Relaxed structures: In0.25Ga0.75Sb/In0.125Al0.875As0.1875Sb0.8125 on GaSb(001)

Each layer is strained to the substrate's lattice, and an alloy is one quasirandom cell.

A superlattice of the two layers (Al20As5Ga17In11Sb43), relaxed in r2SCAN:
96
Lattice="8.6394 0 0 0 8.6394 0 0 0 37.3086" pbc="T T T"
In 8.572 0.02 0.66
Ga 8.572 4.303 0.674
Ga 4.387 0.011 0.821
Ga 4.373 4.309 0.878
Sb 2.103 4.324 2.188
Sb 2.209 8.633 2.245
Sb 6.522 4.291 2.403
Sb 6.436 0.025 2.466
In 2.138 2.176 3.937
In 2.134 6.462 3.948
Ga 6.493 6.463 3.926
Ga 6.489 2.174 4.006
Sb 4.418 6.467 5.539
Sb 4.384 2.167 5.585
Sb 8.563 2.156 5.621
Sb 8.529 6.48 5.581
Ga 4.362 4.336 7.08
Ga 8.59 4.335 7.119
Ga 4.364 8.619 7.085
Ga 8.59 8.621 7.121
Sb 2.176 4.396 8.553
Sb 2.163 8.549 8.57
Sb 6.47 0.001 8.693
Sb 6.454 4.319 8.675
In 2.173 2.162 10.211
Ga 6.455 2.172 10.205
Ga 2.179 6.46 10.185
Ga 6.463 6.469 10.195
Sb 8.63 6.405 11.692
Sb 8.53 2.244 11.796
Sb 4.334 6.49 11.75
Sb 4.419 2.144 11.853
Ga 4.363 4.348 13.297
Ga 8.575 4.356 13.354
Ga 4.381 8.608 13.354
In 8.588 8.612 13.386
Sb 2.178 4.324 14.752
Sb 6.432 4.358 14.944
Sb 2.271 8.638 14.89
Sb 6.377 8.607 15.077
In 2.22 2.209 16.549
Ga 6.416 2.2 16.499
In 2.223 6.433 16.555
Ga 6.41 6.44 16.588
Sb 8.525 2.25 18.05
Sb 8.553 6.387 18.094
Sb 4.438 2.186 18.245
Sb 4.402 6.456 18.301
In 8.587 0.015 19.68
Al 8.579 4.301 19.704
Al 4.39 0.022 19.799
Al 4.381 4.299 19.847
Sb 2.108 4.226 21.232
Sb 2.204 0.096 21.289
Sb 6.54 4.325 21.405
Sb 6.457 8.635 21.46
Al 2.043 2.173 22.91
In 2.084 6.467 22.896
Al 6.6 2.171 22.959
Al 6.589 6.47 22.984
Sb 4.309 2.172 24.349
As 0.013 2.161 24.376
Sb 4.395 6.476 24.485
As 8.576 6.482 24.45
Al 8.632 0.011 25.745
Al 8.632 4.312 25.745
Al 4.324 0.052 25.941
Al 4.324 4.276 25.938
Sb 2.1 0.029 27.385
Sb 6.539 0.039 27.397
Sb 2.111 4.299 27.372
Sb 6.527 4.288 27.384
Al 2.158 6.477 28.884
Al 6.486 6.476 28.886
Al 2.049 2.173 28.972
Al 6.597 2.172 28.978
Sb 4.33 2.144 30.423
As 8.638 2.242 30.37
Sb 0.005 6.398 30.399
Sb 4.319 6.494 30.456
In 8.635 0.1 31.915
Al 8.635 4.196 31.877
Al 4.336 0.019 32.034
Al 4.333 4.298 31.974
Sb 2.134 4.207 33.447
Sb 6.516 4.293 33.485
Sb 6.451 0.008 33.635
Sb 2.203 0.104 33.595
Al 6.563 2.203 35.117
In 2.074 6.427 35.129
Al 6.581 6.422 35.086
Al 2.078 2.21 35.179
As 8.611 2.269 36.509
Sb 4.351 2.188 36.624
As 8.517 6.371 36.586
Sb 4.435 6.453 36.66
